Relaxed structures from a DFT study of CN adsorbed on Mo/Si-terminated tetragonal MoSi2(110)

They can include metastable forms and reference structures, such as a clean host or a free molecule. Learned potentials proposed many of the starting structures, and made any amorphous part.

A slab (CMo28NSi56), relaxed in rev-vdW-DF2 with the first 42 atoms held:
86
Lattice="12.0174 0 0 -6.0044 10.4182 0 0 0 22.5" pbc="T T F"
Si 10.746 0.245 6
Mo 8.155 0.744 6
Si 5.564 1.243 6
Si 3.021 1.733 6
Mo 0.43 2.232 6
Si 9.857 2.732 6
Si 7.314 3.222 6
Mo 4.723 3.721 6
Si 2.132 4.22 6
Si -0.411 4.71 6
Mo -3.002 5.209 6
Si 6.424 5.708 6
Si 3.881 6.198 6
Mo 1.29 6.697 6
Si -1.301 7.197 6
Si -3.844 7.686 6
Mo 5.583 8.186 6
Si 2.992 8.685 6
Si 0.449 9.175 6
Mo -2.142 9.674 6
Si -4.733 10.173 6
Mo 0 0 8.274
Si 9.426 0.499 8.274
Si 6.884 0.989 8.274
Mo 4.293 1.488 8.274
Si 1.702 1.988 8.274
Si -0.841 2.477 8.274
Mo 8.585 2.977 8.274
Si 5.994 3.476 8.274
Si 3.451 3.966 8.274
Mo 0.86 4.465 8.274
Si -1.731 4.964 8.274
Si 7.744 5.454 8.274
Mo 5.153 5.953 8.274
Si 2.562 6.452 8.274
Si 0.019 6.942 8.274
Mo -2.572 7.441 8.274
Si 6.854 7.941 8.274
Si 4.312 8.431 8.274
Mo 1.721 8.93 8.274
Si -0.871 9.429 8.274
Si -3.413 9.919 8.274
Mo 8.157 0.756 10.53
Mo 0.433 2.231 10.518
Mo 4.719 3.721 10.518
Mo 9.012 5.196 10.53
Mo 1.29 6.696 10.517
Mo 5.583 8.185 10.517
Mo -2.142 9.674 10.517
Si 10.746 0.245 10.571
Si 5.562 1.242 10.571
Si 3.021 1.732 10.572
Si 9.866 2.729 10.568
Si 7.303 3.223 10.567
Si 2.131 4.22 10.572
Si -0.41 4.71 10.571
Si 6.423 5.707 10.571
Si 3.881 6.198 10.57
Si -1.3 7.196 10.566
Si -3.845 7.686 10.566
Si 2.992 8.684 10.566
Si 0.448 9.174 10.566
Si -4.733 10.172 10.57
Mo 12.015 -0.001 12.723
Mo 4.293 1.484 12.725
Mo 0.858 4.468 12.725
Mo 5.154 5.952 12.723
Mo -2.574 7.438 12.715
Mo 1.721 8.931 12.715
Si 9.399 0.482 12.831
Si 6.903 0.969 12.829
Si 1.671 1.993 12.834
Si -0.811 2.476 12.821
Mo 8.584 2.975 12.788
Si 5.962 3.476 12.821
Si 3.48 3.959 12.834
Si -1.752 4.982 12.829
Si 7.769 5.47 12.831
Si 2.539 6.451 12.822
Si 0.04 6.94 12.823
Si 6.831 7.94 12.824
Si 4.333 8.429 12.823
Si -0.893 9.43 12.823
Si -3.392 9.919 12.821
C 8.585 2.971 14.908
N 8.586 2.969 16.081

A slab (CMo28NSi56), relaxed in rev-vdW-DF2 with the first 42 atoms held:
86
Lattice="12.0174 0 0 -6.0044 10.4182 0 0 0 22.5" pbc="T T F"
Si 10.746 0.245 6
Mo 8.155 0.744 6
Si 5.564 1.243 6
Si 3.021 1.733 6
Mo 0.43 2.232 6
Si 9.857 2.732 6
Si 7.314 3.222 6
Mo 4.723 3.721 6
Si 2.132 4.22 6
Si -0.411 4.71 6
Mo -3.002 5.209 6
Si 6.424 5.708 6
Si 3.881 6.198 6
Mo 1.29 6.697 6
Si -1.301 7.197 6
Si -3.844 7.686 6
Mo 5.583 8.186 6
Si 2.992 8.685 6
Si 0.449 9.175 6
Mo -2.142 9.674 6
Si -4.733 10.173 6
Mo 0 0 8.274
Si 9.426 0.499 8.274
Si 6.884 0.989 8.274
Mo 4.293 1.488 8.274
Si 1.702 1.988 8.274
Si -0.841 2.477 8.274
Mo 8.585 2.977 8.274
Si 5.994 3.476 8.274
Si 3.451 3.966 8.274
Mo 0.86 4.465 8.274
Si -1.731 4.964 8.274
Si 7.744 5.454 8.274
Mo 5.153 5.953 8.274
Si 2.562 6.452 8.274
Si 0.019 6.942 8.274
Mo -2.572 7.441 8.274
Si 6.854 7.941 8.274
Si 4.312 8.431 8.274
Mo 1.721 8.93 8.274
Si -0.871 9.429 8.274
Si -3.413 9.919 8.274
Mo 8.153 0.734 10.533
Mo 0.429 2.235 10.512
Mo 4.719 3.723 10.522
Mo -3.002 5.208 10.528
Si 3.917 6.192 10.498
Mo 1.289 6.695 10.548
Si -1.335 7.205 10.499
Mo 5.587 8.191 10.523
Mo -2.141 9.677 10.515
Si 10.745 0.25 10.576
Si 5.567 1.245 10.575
Si 3.019 1.734 10.563
Si 9.856 2.727 10.569
Si 7.31 3.22 10.573
Si 2.128 4.204 10.583
Si -0.415 4.693 10.582
Si 6.435 5.707 10.578
Si -3.851 7.692 10.575
Si 3.002 8.695 10.573
Si 0.443 9.188 10.576
Si -4.731 10.178 10.567
Mo 0.012 0.021 12.716
Mo 4.285 1.494 12.71
Mo 8.582 2.971 12.714
Mo 5.144 5.968 12.711
Si 2.7 6.446 12.662
Si -0.111 6.975 12.669
Mo -2.558 7.452 12.71
Si 1.682 2.016 12.813
Si -0.813 2.482 12.82
Si 5.971 3.483 12.845
Mo 0.862 4.491 12.792
Mo 1.713 8.876 12.79
Si -3.398 9.924 12.832
Si 9.389 0.505 12.865
Si 6.913 0.974 12.86
Si 3.504 3.941 12.857
Si -1.792 4.949 12.861
Si 7.777 5.454 12.861
Si 6.831 7.952 12.854
Si 4.385 8.462 12.863
Si -0.931 9.475 12.857
C 1.412 7.347 14.129
N 1.154 6.094 14.219

A slab (CMo28NSi56), relaxed in rev-vdW-DF2 with the first 42 atoms held:
86
Lattice="12.0174 0 0 -6.0044 10.4182 0 0 0 22.5" pbc="T T F"
Si 10.746 0.245 6
Mo 8.155 0.744 6
Si 5.564 1.243 6
Si 3.021 1.733 6
Mo 0.43 2.232 6
Si 9.857 2.732 6
Si 7.314 3.222 6
Mo 4.723 3.721 6
Si 2.132 4.22 6
Si -0.411 4.71 6
Mo -3.002 5.209 6
Si 6.424 5.708 6
Si 3.881 6.198 6
Mo 1.29 6.697 6
Si -1.301 7.197 6
Si -3.844 7.686 6
Mo 5.583 8.186 6
Si 2.992 8.685 6
Si 0.449 9.175 6
Mo -2.142 9.674 6
Si -4.733 10.173 6
Mo 0 0 8.274
Si 9.426 0.499 8.274
Si 6.884 0.989 8.274
Mo 4.293 1.488 8.274
Si 1.702 1.988 8.274
Si -0.841 2.477 8.274
Mo 8.585 2.977 8.274
Si 5.994 3.476 8.274
Si 3.451 3.966 8.274
Mo 0.86 4.465 8.274
Si -1.731 4.964 8.274
Si 7.744 5.454 8.274
Mo 5.153 5.953 8.274
Si 2.562 6.452 8.274
Si 0.019 6.942 8.274
Mo -2.572 7.441 8.274
Si 6.854 7.941 8.274
Si 4.312 8.431 8.274
Mo 1.721 8.93 8.274
Si -0.871 9.429 8.274
Si -3.413 9.919 8.274
Mo 8.154 0.741 10.515
Mo 0.426 2.227 10.523
Si 7.348 3.213 10.499
Mo 4.723 3.723 10.548
Si 2.096 4.226 10.499
Mo -3.003 5.21 10.529
Mo 1.294 6.695 10.522
Mo 5.583 8.183 10.512
Mo -2.141 9.684 10.533
Si 10.744 0.24 10.567
Si 5.57 1.23 10.575
Si 3.01 1.723 10.574
Si 9.864 2.726 10.575
Si -0.422 4.711 10.578
Si 6.428 5.725 10.582
Si 3.885 6.214 10.583
Si -1.298 7.198 10.573
Si -3.843 7.691 10.569
Si 2.994 8.684 10.563
Si 0.446 9.172 10.575
Si -4.732 10.168 10.576
Mo 8.57 2.967 12.71
Si 6.124 3.442 12.668
Si 3.313 3.972 12.663
Mo 0.868 4.449 12.711
Mo -2.57 7.447 12.714
Mo 1.727 8.924 12.71
Mo 6.001 10.397 12.716
Si 9.411 0.493 12.832
Mo 4.301 1.542 12.79
Mo 5.151 5.927 12.791
Si 0.042 6.934 12.845
Si 6.825 7.936 12.82
Si 4.33 8.402 12.814
Si 6.944 0.943 12.857
Si 1.627 1.956 12.863
Si -0.819 2.465 12.854
Si -1.764 4.964 12.861
Si 7.804 5.469 12.861
Si 2.508 6.477 12.858
Si -0.9 9.444 12.86
Si -3.377 9.913 12.865
C 4.6 3.071 14.129
N 4.856 4.324 14.217

A slab (CMo28NSi56), relaxed in rev-vdW-DF2 with the first 42 atoms held:
86
Lattice="12.0174 0 0 -6.0044 10.4182 0 0 0 22.5" pbc="T T F"
Si 10.746 0.245 6
Mo 8.155 0.744 6
Si 5.564 1.243 6
Si 3.021 1.733 6
Mo 0.43 2.232 6
Si 9.857 2.732 6
Si 7.314 3.222 6
Mo 4.723 3.721 6
Si 2.132 4.22 6
Si -0.411 4.71 6
Mo -3.002 5.209 6
Si 6.424 5.708 6
Si 3.881 6.198 6
Mo 1.29 6.697 6
Si -1.301 7.197 6
Si -3.844 7.686 6
Mo 5.583 8.186 6
Si 2.992 8.685 6
Si 0.449 9.175 6
Mo -2.142 9.674 6
Si -4.733 10.173 6
Mo 0 0 8.274
Si 9.426 0.499 8.274
Si 6.884 0.989 8.274
Mo 4.293 1.488 8.274
Si 1.702 1.988 8.274
Si -0.841 2.477 8.274
Mo 8.585 2.977 8.274
Si 5.994 3.476 8.274
Si 3.451 3.966 8.274
Mo 0.86 4.465 8.274
Si -1.731 4.964 8.274
Si 7.744 5.454 8.274
Mo 5.153 5.953 8.274
Si 2.562 6.452 8.274
Si 0.019 6.942 8.274
Mo -2.572 7.441 8.274
Si 6.854 7.941 8.274
Si 4.312 8.431 8.274
Mo 1.721 8.93 8.274
Si -0.871 9.429 8.274
Si -3.413 9.919 8.274
Mo 8.156 0.751 10.546
Mo 0.43 2.229 10.519
Mo 4.718 3.726 10.506
Mo -3.001 5.207 10.521
Mo 1.292 6.692 10.51
Mo 5.589 8.182 10.504
Mo -2.14 9.672 10.527
Si 10.751 0.243 10.552
Si 5.562 1.249 10.568
Si 3.016 1.732 10.565
Si 9.858 2.735 10.589
Si 7.32 3.217 10.597
Si 2.131 4.217 10.566
Si -0.412 4.71 10.568
Si 6.43 5.707 10.562
Si 3.88 6.199 10.563
Si -1.296 7.198 10.562
Si -3.841 7.689 10.561
Si 2.991 8.677 10.556
Si 0.45 9.18 10.583
Si -4.73 10.171 10.57
Mo 4.285 1.499 12.708
Mo 0.862 4.461 12.717
Mo 5.158 5.953 12.71
Mo -2.571 7.441 12.709
Mo 1.732 8.902 12.714
Mo 6.001 10.402 12.718
Si 9.449 0.384 12.77
Si 1.668 1.982 12.847
Si -0.816 2.491 12.819
Mo 8.593 3.021 12.81
Si 5.915 3.476 12.777
Si 3.456 3.964 12.818
Si -1.757 4.98 12.831
Si 7.768 5.472 12.821
Si 2.544 6.438 12.813
Si 0.039 6.924 12.814
Si 6.846 7.943 12.808
Si 4.337 8.397 12.799
Si -3.393 9.92 12.836
Si -0.9 9.42 12.867
Si 6.814 0.877 13.027
C 7.567 1.766 14.489
N 8.257 2.578 15.054

A slab (CMo28NSi56), relaxed in rev-vdW-DF2 with the first 42 atoms held:
86
Lattice="12.0174 0 0 -6.0044 10.4182 0 0 0 22.5" pbc="T T F"
Si 10.746 0.245 6
Mo 8.155 0.744 6
Si 5.564 1.243 6
Si 3.021 1.733 6
Mo 0.43 2.232 6
Si 9.857 2.732 6
Si 7.314 3.222 6
Mo 4.723 3.721 6
Si 2.132 4.22 6
Si -0.411 4.71 6
Mo -3.002 5.209 6
Si 6.424 5.708 6
Si 3.881 6.198 6
Mo 1.29 6.697 6
Si -1.301 7.197 6
Si -3.844 7.686 6
Mo 5.583 8.186 6
Si 2.992 8.685 6
Si 0.449 9.175 6
Mo -2.142 9.674 6
Si -4.733 10.173 6
Mo 0 0 8.274
Si 9.426 0.499 8.274
Si 6.884 0.989 8.274
Mo 4.293 1.488 8.274
Si 1.702 1.988 8.274
Si -0.841 2.477 8.274
Mo 8.585 2.977 8.274
Si 5.994 3.476 8.274
Si 3.451 3.966 8.274
Mo 0.86 4.465 8.274
Si -1.731 4.964 8.274
Si 7.744 5.454 8.274
Mo 5.153 5.953 8.274
Si 2.562 6.452 8.274
Si 0.019 6.942 8.274
Mo -2.572 7.441 8.274
Si 6.854 7.941 8.274
Si 4.312 8.431 8.274
Mo 1.721 8.93 8.274
Si -0.871 9.429 8.274
Si -3.413 9.919 8.274
Mo 8.153 0.741 10.52
Mo 0.422 2.232 10.51
Mo 4.718 3.728 10.53
Mo -2.998 5.209 10.511
Mo 1.287 6.698 10.517
Mo 5.58 8.19 10.521
Mo -2.143 9.677 10.514
Si 10.743 0.245 10.564
Si 5.564 1.258 10.578
Si 3.021 1.734 10.562
Si 9.856 2.728 10.56
Si 7.309 3.228 10.578
Si 2.129 4.221 10.56
Si -0.416 4.709 10.564
Si 6.417 5.705 10.587
Si 3.872 6.202 10.56
Si -1.302 7.199 10.566
Si -3.846 7.686 10.569
Si 2.991 8.683 10.577
Si 0.447 9.177 10.568
Si -4.73 10.177 10.568
Mo -0.001 0.006 12.716
Mo 4.284 1.489 12.722
Mo 8.59 2.978 12.71
Mo 0.857 4.458 12.712
Mo -2.568 7.441 12.72
Mo 1.718 8.923 12.731
Si 9.414 0.503 12.815
Si 6.912 0.96 12.829
Si 1.673 1.987 12.806
Si -0.824 2.482 12.826
Si 3.436 3.94 12.788
Si -1.749 4.972 12.822
Si 7.773 5.435 12.79
Mo 5.167 5.989 12.784
Si 2.535 6.442 12.838
Si 0.056 6.93 12.823
Si 6.841 7.955 12.831
Si 4.342 8.427 12.836
Si -0.907 9.428 12.817
Si -3.39 9.91 12.821
Si 6.059 3.323 13.142
C 5.502 4.869 14.475
N 5.883 3.841 15.019
